Relaxed surfaces of AgKY2O4 (P-3m1)

Miller indices refer to the conventional cell with roughly a = 3.5 Å, c = 12.3 Å. A slab's termination, or an adsorbate's site, needn't be the most stable one. Unless it was free, the lattice is the bulk crystal's, which may come from another functional.

A (0001) slab (2 Ag, 2 K, 8 O and 4 Y atoms), relaxed in r2SCAN:
16
Lattice="3.4782 0 0 0 6.0245 0 0 0 27.9648" pbc="T T F"
K 0 0.197 8.095
O 1.739 5.13 9.646
O 0 1.919 9.852
Y 0 3.992 10.73
Y 1.739 1.008 11.035
O 1.739 3.095 11.873
O 0 5.924 11.971
Ag 1.739 3.196 13.935
Ag 0 5.841 14.029
O 1.739 3.112 15.994
O 0 5.941 16.092
Y 0 2.004 16.93
Y 1.739 5.045 17.235
O 1.739 1.093 18.113
O 0 3.906 18.318
K 1.739 2.815 19.87

A (0001) slab (1 Ag, 1 K, 4 O and 2 Y atoms), relaxed in r2SCAN with the first 3 atoms held:
8
Lattice="3.4782 0 0 -1.7391 3.0122 0 0 0 25.9044" pbc="T T F"
Y 0 2.008 10.888
O 1.739 1.004 12.042
K 0 0 13.982
Ag 0 0 7.684
O 0 0 9.805
O 0 2.008 15.804
Y 1.739 1.004 17.092
O 0 0 17.95

A (01-12) slab (4 Ag, 4 K, 16 O and 8 Y atoms), relaxed in r2SCAN:
32
Lattice="3.4782 0 0 0 13.7903 0 0 0 25.4889" pbc="T T F"
O 0 1.915 7.982
Y 1.739 3.139 8.439
K 1.739 6.859 8.433
O 0 4.707 8.711
Ag 0 0.038 8.795
O 0 9.023 8.87
Y 1.739 10.365 9.197
O 0 11.863 9.458
O 1.739 3.224 10.612
Y 0 4.656 10.98
Ag 1.739 1.331 11.428
O 1.739 6.074 11.433
K 0 8.175 11.437
O 1.739 10.386 11.38
Y 0 11.899 11.74
O 1.739 13.227 12.229
O 0 4.511 13.26
Y 1.739 5.839 13.749
Ag 0 2.617 14.061
O 0 7.352 14.109
K 1.739 9.564 14.052
O 0 11.664 14.056
Y 1.739 13.082 14.509
O 0 0.724 14.877
O 1.739 5.875 16.031
Y 0 7.373 16.292
O 1.739 8.715 16.619
Ag 1.739 3.909 16.694
O 1.739 13.031 16.778
Y 0 0.809 17.05
K 0 10.879 17.056
O 1.739 2.033 17.507

A (01-13) slab (10 Ag, 10 K, 40 O and 20 Y atoms), relaxed in r2SCAN:
80
Lattice="6.9564 0 0 -1.7391 15.3473 0 0 0 27.7335" pbc="T T F"
K 0 4.485 7.42
O 0.056 15.254 7.93
O 3.422 15.255 7.929
Y 3.478 1.3 8.109
O 1.647 2.73 8.167
O 5.31 2.73 8.167
Y 0 1.09 8.283
Ag 0.072 13.6 9.107
Ag 3.407 13.6 9.106
O -0.003 8.946 10.046
K 1.772 6.802 10.127
K 5.186 6.806 10.126
O 3.481 8.952 10.063
Y 1.739 10.331 10.163
Y 5.218 10.341 10.159
O 0.007 11.832 10.171
O 3.471 11.832 10.169
O 3.479 1.732 10.251
O 0 1.725 10.374
Y 1.748 3.202 10.369
Y 5.209 3.203 10.369
O 0 4.712 10.489
O 3.478 4.693 10.594
Ag 3.478 0.036 11.44
Ag 0 0.056 11.551
O 1.739 10.719 12.311
O 5.218 10.722 12.305
Y 0.004 12.285 12.408
Y 3.474 12.285 12.407
O 1.739 13.692 12.636
O 5.217 13.666 12.634
O 1.729 3.457 12.651
O 5.228 3.456 12.651
K -0.001 8.515 12.714
K 3.479 8.517 12.725
Y 0 4.894 12.839
Y 3.478 4.881 12.851
O 1.735 6.414 13.021
O 5.221 6.414 13.022
Ag 1.739 1.774 13.867
Ag 5.217 1.774 13.867
O 0.004 12.48 14.713
O 3.474 12.48 14.712
Y 1.739 14.001 14.895
Y 5.217 14.014 14.882
K 1.74 10.379 15.02
K 5.216 10.377 15.008
O 1.749 0.091 15.082
O 5.207 0.091 15.083
O 0 5.203 15.097
O 3.478 5.229 15.099
Y 1.735 6.609 15.325
Y 5.221 6.609 15.327
O 0.001 8.176 15.423
O 3.477 8.173 15.429
Ag 3.478 3.491 16.182
Ag 0 3.512 16.294
O 5.217 14.202 17.14
O 1.739 14.182 17.245
Y 1.731 0.345 17.364
Y 5.226 0.344 17.365
O 3.478 1.822 17.36
O 0 1.816 17.483
O 1.732 7.063 17.562
O 5.225 7.063 17.564
Y 0 8.564 17.57
Y 3.478 8.554 17.574
K -0.033 12.092 17.606
K 3.51 12.089 17.607
O 1.742 9.949 17.687
O 5.214 9.943 17.67
Ag 1.667 5.294 18.626
Ag 5.289 5.294 18.628
Y 3.478 2.457 19.45
O 1.831 0.817 19.567
O 5.125 0.817 19.567
Y 0 2.247 19.624
O 1.683 3.64 19.804
O 5.273 3.64 19.804
K 1.739 14.41 20.314

A (01-11) slab (8 Ag, 8 K, 32 O and 16 Y atoms), relaxed in r2SCAN:
64
Lattice="6.9564 0 0 -1.7391 12.7653 0 0 0 27.2687" pbc="T T F"
K 0.001 6.593 7.302
O 1.656 8.24 8.379
O 5.301 8.239 8.38
O -0.003 2.028 8.862
O 3.481 2.021 8.857
Y 3.479 9.303 9.012
Y 0 9.491 9.073
Ag 3.531 0.045 9.367
Ag 6.905 0.049 9.368
Y 1.746 3.068 9.642
Y 5.211 3.077 9.644
O 1.8 10.778 9.688
O 5.157 10.78 9.687
O 0.001 4.564 10.182
O 3.477 4.514 10.261
K 1.76 6.632 10.53
K 5.197 6.635 10.534
O 3.479 8.819 11.167
O 0 8.88 11.182
O 1.725 2.704 11.786
O 5.231 2.703 11.786
Y 1.752 10.22 11.878
Y 5.205 10.22 11.878
Ag 1.723 0.686 12.194
Ag 5.233 0.684 12.207
Y 0 4.044 12.441
Y 3.478 4.012 12.464
O -0.001 11.441 12.608
O 3.479 11.438 12.645
O 1.739 5.344 13.153
O 5.218 5.345 13.152
K 3.478 7.438 13.641
K 0 7.46 13.628
O 1.74 9.553 14.115
O 5.217 9.553 14.116
O -0.001 3.46 14.624
O 3.479 3.457 14.661
Y 0 10.886 14.805
Y 3.478 10.854 14.828
Ag -0.016 1.448 15.061
Ag 3.495 1.447 15.075
Y 1.726 4.677 15.391
Y 5.23 4.678 15.391
O 1.753 12.193 15.483
O 5.204 12.194 15.482
O 3.478 6.017 16.087
O 0 6.079 16.101
K 1.718 8.266 16.739
K 5.238 8.263 16.734
O 0.002 10.384 17.008
O 3.477 10.333 17.086
O 1.678 4.12 17.58
O 5.278 4.117 17.581
Y 1.732 11.83 17.626
Y 5.224 11.82 17.624
Ag 1.686 2.088 17.902
Ag 5.269 2.083 17.901
Y 3.478 5.407 18.196
Y 0 5.595 18.257
O 1.736 0.111 18.412
O 5.22 0.104 18.407
O 1.822 6.657 18.89
O 5.134 6.658 18.889
K 3.478 8.305 19.967
